Relaxed point defects in Ca2Pt2Ag (Immm)

Each is one defect in a periodic cell, named by the atoms that it adds and removes. Nearby atoms may have rearranged, and its site needn't be the most stable one. Unless it was free, the lattice is the bulk crystal's, which may come from another functional.

One Pt vacancy (Ag12Ca24Pt23), relaxed in r2SCAN:
59
Lattice="0 -5.72 8.4027 0 0 16.8054 -13.4641 0 33.6107" pbc="T T T"
Ca 0 -0.039 2.477
Ag 0 -2.873 4.234
Ca 0 -0.026 5.877
Pt 0 -1.593 8.403
Ag -2.27 -0.036 8.403
Ca -2.254 -2.839 10.09
Ca 0 -0.026 10.929
Pt -2.235 -4.423 12.579
Ag 0 -2.873 12.571
Pt -2.24 -1.316 12.608
Ca -4.471 -0.001 14.285
Ca 0 -0.039 14.328
Ca -2.261 -2.888 15.106
Pt 0 -4.263 16.805
Pt 0 -1.677 16.805
Pt -4.458 -1.507 16.805
Ca -2.261 -2.888 18.505
Ca -4.471 -0.001 19.325
Pt -2.235 -4.423 21.032
Ag -4.486 -2.868 21.007
Pt -6.732 -1.315 21.005
Pt -2.24 -1.316 21.003
Ca -8.964 -0.006 22.704
Ca -4.501 -0.006 22.704
Ca -6.732 -2.88 23.518
Ca -2.254 -2.839 23.521
Ag -6.732 -5.699 25.208
Ag -2.124 -5.704 25.208
Pt -4.427 -4.219 25.208
Pt -8.957 -1.589 25.208
Pt -4.507 -1.589 25.208
Ag -6.732 -0.004 25.208
Ca -6.732 -2.88 26.898
Ca -8.964 -0.006 27.712
Ca -4.501 -0.006 27.712
Pt -6.732 -4.418 29.416
Ag -8.978 -2.868 29.41
Ag -4.486 -2.868 29.41
Pt -6.732 -1.315 29.411
Ca -8.994 -0.001 31.091
Ca -6.732 -2.842 31.935
Pt -8.975 -4.145 33.611
Pt -4.489 -4.145 33.611
Pt -9.006 -1.507 33.611
Ca -11.204 -2.888 35.311
Ca -6.732 -2.842 35.286
Ca -8.994 -0.001 36.131
Pt -11.229 -4.423 37.837
Pt -6.732 -4.418 37.805
Ag -8.978 -2.868 37.812
Pt -11.224 -1.316 37.808
Ca -11.21 -2.839 40.326
Ag -11.34 -5.704 42.013
Pt -9.037 -4.219 42.013
Ag -11.194 -0.036 42.013
Ca -11.21 -2.839 43.701
Pt -11.229 -4.423 46.189
Pt -11.224 -1.316 46.218
Ca -11.204 -2.888 48.716
